Relaxed structures: amorphous Hf67Zr33 oxynitride with 14% N

A learned potential made each cell by melting and quenching, and DFT then relaxed it at 0 K.

A cell of the glass, with its volume free (Hf24N10O57Zr12), relaxed in r2SCAN+rVV10:
103
Lattice="10.9323 0 0 0 10.9323 0 0 0 10.9323" pbc="T T T"
Hf 6.569 1.59 0.047
Zr 2.175 6.312 0.02
O 9.272 8.429 0.113
O 2.489 10.805 0.221
N 4.887 2.761 0.445
O 3.942 5.173 0.575
Hf 3.741 9.3 0.563
O 9.242 5.912 0.749
O 6.421 5.84 0.83
O 1.614 8.311 0.759
Hf 7.781 7.386 1.024
Hf 8.949 10.334 1.043
O 7.312 3.337 1.132
N 4.974 0.037 1.266
Hf 3.528 1.485 1.356
O 10.059 1.099 1.52
N 10.352 3.752 1.593
O 7.583 0.887 1.752
Zr 5.559 4.241 1.841
O 1.102 5.973 1.803
N 1.493 1.783 1.853
Hf 1.469 3.814 2.084
O 4.807 8.363 2.092
N 7.644 9.136 2.155
Hf 8.767 2.587 2.287
O 3.546 3.386 2.744
Hf 9.988 5.581 2.668
Zr 1.109 8.393 2.74
N 10.285 9.591 2.79
Hf 5.955 10.072 2.811
O 8.38 6.771 2.967
Hf 0.425 0.538 3.127
O 1.947 10.155 3.108
O 5.523 5.625 3.656
O 6.124 3.202 3.762
O 8.786 4.268 3.764
O 0.711 4.434 3.904
O 10.851 7.098 3.886
O 2.593 7.261 3.857
Hf 4.65 7.486 3.926
Hf 8.829 8.522 3.931
O 9.276 1.71 4.09
O 6.227 0.447 4.301
O 4.439 9.561 4.354
O 6.659 8.239 4.547
O 0.812 1.727 4.715
Zr 4.253 3.357 4.777
Hf 7.052 4.729 5.061
Hf 1.416 6.073 5.1
Zr 10.364 3.281 5.209
O 8.521 10.23 5.201
Zr 7.741 1.164 5.442
O 3.445 1.661 5.397
O 2.934 4.786 5.584
Hf 4.686 10.894 5.805
O 4.662 7.095 5.902
O 9.502 8.057 5.855
O 10.643 5.38 6.08
O 8.28 3.203 6.171
N 5.428 4.205 6.345
N 7.711 6.13 6.373
O 0.416 10.393 6.446
O 6.001 1.475 6.51
Zr 1.524 1.259 6.634
Hf 6.496 7.823 6.56
O 2.05 7.114 6.689
N 0.011 2.688 7.019
Zr 9.407 9.792 6.995
O 5.797 9.754 7.092
N 3.064 10.595 7.119
Hf 4.102 5.648 7.222
Hf 9.473 6.466 7.236
Zr 1.731 9.003 7.304
O 8.692 0.782 7.352
Hf 5.747 2.768 8.004
O 7.886 8.684 7.97
Hf 9.209 2.742 8.145
O 10.57 8.337 8.12
O 3.724 2.521 8.25
O 5.431 6.979 8.182
O 9.383 4.84 8.639
O 1.324 0.941 8.721
O 2.969 5.521 8.984
Zr 3.337 0.389 9.106
O 5.273 4.532 9.068
Hf 6.428 9.745 9.126
O 5.493 0.902 9.199
O 7.389 2.62 9.228
O 1.917 9.103 9.209
O 4.487 9.662 9.682
O 10.225 2.626 9.912
Hf 3.515 3.732 9.971
O 0.384 6.49 9.982
Hf 5.321 6.377 10.124
Hf 0.132 8.57 10.092
O 7.659 10.765 10.332
O 6.55 8.043 10.384
O 2.667 2.006 10.47
Zr 10.356 4.685 10.517
O 10.592 10.492 10.505
O 3.777 7.482 10.626
Zr 0.658 1.299 10.738
O 1.551 4.22 10.888

A cell of the glass, with its volume free (Hf23N8O56Zr11), relaxed in r2SCAN+rVV10:
98
Lattice="10.7393 0 0 0 10.7393 0 0 0 10.7393" pbc="T T T"
O 0.816 7.008 0.194
O 9.219 8.026 0.214
O 1.304 9.585 0.155
O 2.565 0.96 0.615
O 4.09 4.405 0.834
O 7.357 4.619 0.929
Hf 7.812 6.632 0.922
Zr 8.766 9.842 1.148
O 5.788 6.658 1.169
N 7.63 2.02 1.275
O 4.865 2.073 1.341
O 9.928 3.428 1.34
O 10.332 0.761 1.461
O 3.186 6.859 1.498
O 1.517 4.541 1.553
Hf 1.424 8.165 1.815
Zr 4.831 8.307 1.809
O 5.624 10.124 1.966
Hf 6.36 3.29 2.126
O 9.283 6.034 2.218
O 7.714 8.328 2.24
O 10.375 8.937 2.444
Hf 4.219 0.703 2.651
Hf 9.118 1.924 2.659
Hf 3.067 5.225 2.715
O 3.058 9.3 2.82
Hf 10.666 4.663 2.852
O 8.33 0.088 3.009
N 0.977 6.699 3.153
O 5.755 1.829 3.592
O 7.914 3.398 3.639
O 4.784 4.455 3.615
Hf 9.458 7.576 3.633
O 3.047 1.934 3.8
O 5.439 8.036 3.802
Zr 6.84 9.739 3.825
O 10.562 2.805 3.889
O 7.189 6.081 4.076
O 1.788 4.444 4.21
O 3.407 6.65 4.207
O 4.965 10.443 4.466
O 10.02 5.481 4.724
Zr 5.426 6.175 4.926
N 8.148 8.686 4.862
Hf 3.782 8.878 4.889
Hf 1.496 2.496 5.018
Zr 4.823 2.781 5.036
Hf 1.321 6.407 5.135
Zr 8.199 4.714 5.207
O 10.527 7.828 5.459
O 6.056 4.235 5.917
O 0.46 1.006 6.033
O 2.149 8.186 6.004
O 2.99 10.572 6.062
O 4.765 7.633 6.224
O 3.169 2.607 6.282
O 5.562 1.543 6.531
O 2.747 5.638 6.597
O 7.811 6.424 6.644
Zr 8.828 8.242 6.658
O 0.893 3.536 6.771
Zr 1.218 9.975 6.879
N 8.335 1.249 7.051
N 8.734 3.896 7.056
Hf 10.017 2.309 7.314
Hf 3.96 0.994 7.593
Zr 6.931 2.73 7.643
Zr 3.263 7.279 7.735
O 7.339 9.285 7.744
O 10.072 9.642 7.737
Hf 2.582 4.022 7.91
O 4.304 9.468 8.119
O 9.921 7.055 8.261
Hf 8.428 5.591 8.406
O 1.87 0.464 8.5
O 1.814 8.588 8.543
N 4.227 3.033 8.566
Hf 8.306 0.079 8.727
O 4.989 6.709 8.697
O 7.163 4.187 9.137
Zr 6.046 8.527 9.135
O 9.969 1.991 9.331
N 2.537 5.708 9.262
O 7.275 1.691 9.385
O 4.377 0.725 9.595
O 7.36 6.902 9.639
Hf 10.668 8.376 9.595
O 1.724 3.143 9.808
O 9.742 4.833 9.828
Hf 3.111 9.9 9.847
O 9.837 10.3 10.071
O 7.222 9.746 10.333
Hf 0.909 5.019 10.449
Hf 3.704 2.527 10.489
Hf 8.398 3.179 10.53
Hf 4.223 6.13 10.491
N 4.279 8.42 10.546
Hf 0.641 0.956 10.561

A cell of the glass, with its volume free (Hf24N10O57Zr12), relaxed in r2SCAN+rVV10:
103
Lattice="10.9377 0 0 0 10.9377 0 0 0 10.9377" pbc="T T T"
Hf 10.052 4.517 0.09
N 8.395 5.669 0.209
Zr 2.484 3.364 0.308
O 8.336 8.4 0.613
O 9.057 0.349 0.684
O 0.539 8.148 0.743
Zr 6.441 9.277 0.749
Zr 2.587 9.649 0.813
O 0.745 10.779 0.836
Zr 4.848 1.136 0.907
O 3.248 5.256 0.995
O 5.864 5.357 0.959
Hf 10.023 9.443 1.057
Hf 1.618 6.493 1.171
Hf 10.674 1.567 1.355
O 9.453 3.132 1.472
O 6.814 3.025 1.605
N 4.044 2.768 1.737
O 0.199 5.043 1.764
O 1.423 2.51 1.926
Zr 7.567 6.641 1.892
O 3.227 0.232 2.148
O 2.974 8.096 2.087
O 6.067 10.844 2.136
O 6.209 8.221 2.425
Hf 5.372 4.129 2.637
O 9.186 6.866 3.002
O 10.064 9.528 2.995
Hf 8.242 2.664 3.148
O 9.942 1.28 3.203
Hf 2.771 2.04 3.275
O 1.258 6.59 3.255
O 6.484 5.748 3.409
Hf 0.054 4.742 3.813
Hf 5.842 9.691 3.908
O 3.782 3.76 4.035
N 9.085 4.222 4.036
O 6.448 3.307 4.117
Hf 10.614 7.815 4.084
Hf 2.797 7.859 4.096
O 1.077 3.092 4.394
O 7.763 9.569 4.366
O 1.286 8.878 4.615
Zr 9.36 10.818 4.646
O 7.964 1.328 4.682
O 3.939 9.405 4.68
O 2.638 1.053 5.036
Zr 7.465 5.099 5.105
O 6.05 8.046 5.242
O 5.503 0.318 5.303
O 10.861 6.13 5.337
O 3.4 6.425 5.406
O 9.809 8.701 5.726
Zr 3.969 4.329 5.907
O 10.768 0.446 6.081
Hf 1.143 2.017 6.197
O 7.744 3.478 6.33
O 5.663 5.379 6.258
O 8.412 6.487 6.274
Hf 7.732 8.539 6.302
Hf 6.858 1.477 6.361
Hf 3.771 10.859 6.367
O 2.175 3.88 6.686
Zr 4.894 7.245 6.733
N 8.148 10.588 6.788
O 4.934 2.741 6.87
Zr 10.396 6.992 7.229
O 10.748 3.048 7.506
N 3.791 9.045 7.511
O 0.659 8.74 7.615
Hf 9.98 10.056 7.612
N 2.397 1.112 7.663
O 1.356 6.353 7.834
N 6.432 8.075 7.903
O 5.173 0.419 7.951
Hf 8.748 3.743 7.997
O 7.749 1.926 8.14
N 9.095 8.217 8.342
Hf 1.128 4.469 8.374
O 3.947 6.468 8.448
O 10.053 5.287 8.604
Zr 2.318 8.058 8.588
Hf 4.41 2.327 8.832
O 7.366 5.101 8.803
Hf 5.38 9.504 8.891
O 10.136 0.354 9.166
O 2.737 3.6 9.178
Zr 1.494 0.833 9.449
Hf 7.727 7.057 9.389
O 2.022 9.83 9.74
Hf 8.202 0.962 9.821
O 5.032 4.167 9.773
O 7.058 10.293 9.887
O 8.732 3.102 10.025
O 6.123 1.906 10.249
N 3.254 1.457 10.439
O 1.051 5.169 10.426
Hf 4.46 6.161 10.396
N 5.917 7.663 10.429
O 0.537 2.532 10.493
O 2.847 7.495 10.558
Hf 6.863 4.014 10.659
O 4.556 9.979 10.917

A cell of the glass, with its volume free (Hf22N8O54Zr11), relaxed in r2SCAN+rVV10:
95
Lattice="10.6171 0 0 0 10.6171 0 0 0 10.6171" pbc="T T T"
O 7.697 4.11 0.113
O 7.129 1.451 0.338
O 9.997 1.883 0.296
O 4.85 3.534 0.317
N 5.831 6.141 0.482
O 2.042 3.523 0.752
O 2.063 6.486 0.897
O 5.989 8.858 0.851
O 8.911 9.016 1.13
O 9.423 6.059 1.192
Hf 8.342 2.689 1.336
Hf 0.712 5.045 1.296
Zr 4.047 10.035 1.297
O 2.281 8.949 1.381
Hf 7.301 10.303 1.445
Zr 7.387 7.185 1.507
Hf 1.163 1.812 1.633
Zr 0.293 9.092 1.818
Zr 5.5 4.573 1.963
O 10.212 3.387 2.303
O 2.901 0.768 2.375
O 5.595 0.22 2.584
N 0.194 0.259 2.694
O 8.117 1.052 2.736
Hf 2.801 7.218 2.707
N 7.023 3.367 2.807
O 4.018 5.598 2.87
O 6.871 5.965 3
O 4.243 8.561 3.012
O 7.187 8.688 3.003
O 1.431 5.28 3.242
O 0.854 7.878 3.314
O 1.872 2.851 3.4
O 4.55 3.115 3.431
Hf 6.119 1.806 3.889
Hf 7.851 4.666 4.235
Hf 9.493 0.839 4.295
Hf 3.146 4.363 4.271
O 9.639 5.509 4.312
Hf 2.541 1.113 4.419
Zr 0.127 3.577 4.423
Zr 5.717 9.148 4.352
O 6.994 0.153 4.927
Zr 0.643 6.616 4.896
O 2.734 6.622 4.868
O 4.424 0.342 5.044
N 8.83 2.888 5.038
O 0.553 1.686 5.081
O 3.098 2.653 5.614
N 9.556 10.034 5.619
O 6.167 2.711 5.751
O 6.991 8.143 5.841
O 2.045 10.339 5.817
O 1.144 4.689 5.86
O 4.32 4.904 5.936
O 7.339 5.163 6.033
O 4.345 8.425 5.974
O 0.56 7.714 6.446
Hf 7.757 9.958 6.613
Hf 3.81 6.652 6.758
Hf 0.497 9.603 6.845
Hf 4.553 3.063 6.923
Hf 3.844 10.125 7.026
Hf 7.905 3.133 7.082
Zr 7.746 6.743 7.273
O 7.764 1.126 7.621
O 8.872 8.547 7.643
O 9.718 5.907 7.804
O 4.065 1.377 8.008
Hf 0.91 4.883 7.956
N 5.729 9.782 7.992
O 9.684 3.144 8.093
O 5.541 6.701 8.076
O 2.344 9.262 8.124
N 2.342 6.358 8.196
O 6.198 2.883 8.379
O 7.502 4.914 8.373
O 1.699 3.015 8.519
O 10.344 10.556 8.523
O 4.02 4.126 8.597
Hf 6.169 0.946 9.108
Hf 0.182 1.781 9.125
Zr 5.763 4.816 9.516
Hf 5.903 8.302 9.475
Hf 9.157 8.974 9.59
N 7.909 7.287 9.663
Zr 2.216 7.81 9.692
Zr 8.951 5.45 9.793
O 7.449 9.994 9.843
Hf 3.29 2.574 9.927
O 0.297 4.913 9.926
O 3.995 8.539 10.126
O 0.355 8.45 10.279
O 1.799 1.15 10.39
O 4.536 0.83 10.475

A cell of the glass, with its volume free (Hf24N10O57Zr12), relaxed in r2SCAN+rVV10:
103
Lattice="10.7902 0 0 0 10.7902 0 0 0 10.7902" pbc="T T T"
O 10.666 1.459 0.034
Hf 6.643 8 0.227
O 6.809 4.853 0.323
N 8.574 7.449 0.27
Zr 4.701 5.511 0.378
O 1.886 3.35 0.734
O 0.688 7.311 0.725
O 9.855 10.007 0.709
Hf 10.696 3.447 0.815
Zr 8.731 0.965 0.96
O 9.44 5.081 0.951
N 3.04 9.052 1.027
Hf 1.055 10.517 1.039
O 6.769 2.181 1.274
O 4.385 3.568 1.264
O 5.532 7.125 1.603
O 4.803 0.269 1.68
O 3.065 5.919 1.726
O 6.83 9.387 1.696
Hf 7.806 3.99 1.825
Hf 9.696 6.858 1.982
O 9.379 2.696 2.265
Hf 2.067 7.671 2.409
O 0.914 1.211 2.474
Hf 4.89 9.055 2.535
Zr 2.576 4.098 2.552
Hf 5.266 2.024 2.669
O 0.576 4.257 2.766
O 1.069 9.373 2.838
O 8.571 0.584 3.036
O 8.287 5.645 3.058
N 9.208 8.36 3.172
O 3.379 2.395 3.361
O 6.512 3.634 3.379
O 0.517 6.749 3.378
O 3.684 7.675 3.577
Hf 7.834 9.637 3.679
O 3.495 10.275 3.849
Hf 2.026 0.828 4.119
Zr 9.927 1.891 4.135
N 5.957 9.095 4.274
O 5.717 1.236 4.566
O 2.601 4.959 4.648
Zr 10.706 8.567 4.593
Hf 7.253 5.089 4.697
Zr 0.203 5.135 4.828
O 5.425 5.829 4.766
N 0.254 0.057 4.93
O 1.069 2.597 4.93
N 9.362 3.822 5.139
Hf 3.698 6.629 5.282
Hf 4.745 10.144 5.385
O 9.827 6.692 5.476
O 1.785 7.738 5.49
O 8.751 9.391 5.562
O 8.712 1.301 5.768
O 3.368 1.386 5.886
O 6.798 3.609 6.154
Hf 2.468 3.228 6.3
Hf 5.459 2.046 6.376
O 3.911 8.622 6.442
O 7.439 6.075 6.514
O 1.07 4.776 6.683
Hf 10.053 10.753 6.696
O 4.376 3.713 6.755
O 10.689 8.765 6.83
Zr 8.708 3.004 6.946
Zr 8.694 7.661 6.963
O 5.406 0.147 7.168
O 4.461 6.351 7.281
Zr 1.884 8.805 7.302
O 6.813 8.737 7.387
O 1.234 0.012 7.575
Zr 5.962 5.036 7.658
O 10.037 1.745 7.913
O 7.006 1.845 7.925
Zr 5.09 8.074 8.205
N 2.091 2.971 8.399
O 1.7 7.113 8.364
Hf 7.054 10.576 8.418
O 8.96 9.764 8.472
O 7.798 4.159 8.559
N 9.629 6.905 8.634
Hf 1.336 5.071 8.693
O 3.4 9.197 8.919
Hf 0.976 1.352 9.011
O 6.643 6.6 9.087
O 5.185 4.017 9.366
O 10.573 4.395 9.694
O 5.907 9.515 9.734
Hf 8.652 5.587 9.835
O 4.97 1.551 9.903
Hf 6.779 2.691 9.928
Hf 9.924 8.572 9.887
O 0.994 9.313 9.855
N 2.914 5.268 9.96
O 7.591 0.687 10.129
Hf 3.388 2.966 10.123
O 4.547 7.338 10.129
Zr 2.473 7.632 10.222
N 2.436 0.928 10.47
Hf 4.07 10.577 10.558
O 8.645 2.961 10.773

A cell of the glass, with its volume free (Hf22N8O54Zr11), relaxed in r2SCAN+rVV10:
95
Lattice="10.4377 0 0 0 10.4377 0 0 0 10.4377" pbc="T T T"
O 5.698 2.536 0.237
Zr 4.724 9.111 0.202
O 6.492 5.139 0.413
O 0.664 8.03 0.44
Zr 2.313 6.887 0.81
O 9.087 1.064 0.888
Zr 4.565 4.113 0.857
O 2.505 4.665 0.854
Hf 8.639 4.668 0.876
O 4.525 6.526 0.85
O 10.243 3.455 1.004
Zr 9.783 9.455 1.215
Hf 2.441 1.014 1.321
Hf 6.974 1.234 1.344
O 10.418 5.845 1.845
O 5.873 8.494 1.876
O 3.809 2.53 2.008
N 3.058 9.443 2.041
O 8.009 6.201 2.201
O 7.908 3.032 2.287
Zr 6.025 6.517 2.32
O 0.623 0.271 2.455
O 5.53 0.579 2.463
Hf 9.983 2.046 2.541
O 8.142 10.042 2.521
O 1.473 2.497 2.587
Hf 1.358 4.506 2.587
O 5.159 4.635 2.744
O 2.512 6.439 2.784
O 10.269 8.409 3.16
Hf 4.71 9.343 3.297
Hf 9.542 6.482 3.616
O 9.999 4.012 3.762
Zr 4.317 3.107 3.933
Hf 1.629 9.517 3.858
O 5.108 7.228 3.979
O 2.603 4.282 4.216
O 9.066 1.528 4.29
O 2.674 0.714 4.423
Hf 8.033 3.417 4.371
Hf 8.832 9.733 4.379
O 6.265 2.519 4.495
O 7.897 5.365 4.716
Hf 3.387 6.265 4.696
O 8.331 7.816 4.725
O 3.149 8.514 4.731
O 0.752 6.106 4.78
O 5.356 10.185 5.05
O 4.761 4.85 5.342
O 0.217 10.116 5.301
O 0.758 2.486 5.82
O 4.158 2.362 5.867
Hf 0.569 4.496 6.057
Hf 6.358 1.223 6.162
N 7.975 10.397 6.159
Zr 2.409 1.398 6.343
Zr 7.693 6.725 6.346
O 8.378 2.845 6.385
Hf 4.594 8.997 6.47
Hf 9.688 1.15 6.572
O 3.825 7.059 6.606
O 9.368 5.397 6.941
O 6.284 8.018 6.863
N 2.272 4.799 7.071
Hf 4.507 4.052 7.174
O 3 10.062 7.167
N 5.612 0.033 7.688
O 6.092 2.756 7.694
O 6.623 5.344 7.732
O 8.655 7.893 7.677
O 0.901 0.876 7.872
Hf 2.456 6.785 8.043
N 0.987 8.131 7.951
Hf 8.267 4.028 8.142
O 3.379 2.49 8.179
O 10.418 3.431 8.335
Zr 7.472 9.491 8.34
O 8.843 0.785 8.452
Hf 1.928 9.724 8.907
Hf 5.018 1.432 9.082
N 4.095 4.902 9.114
Zr 2.006 3.952 9.162
Zr 9.978 7.321 9.166
Hf 5.669 6.221 9.367
O 1.267 5.911 9.522
N 3.297 8.001 9.523
O 6.171 8.122 9.476
O 8.808 5.613 9.553
Hf 10.138 1.841 9.701
O 8.278 3.085 9.872
O 8.779 8.829 10.028
N 3.573 0.322 10.067
O 6.429 0.132 10.17
O 1.706 2.316 10.243
O 0.744 0.083 10.4
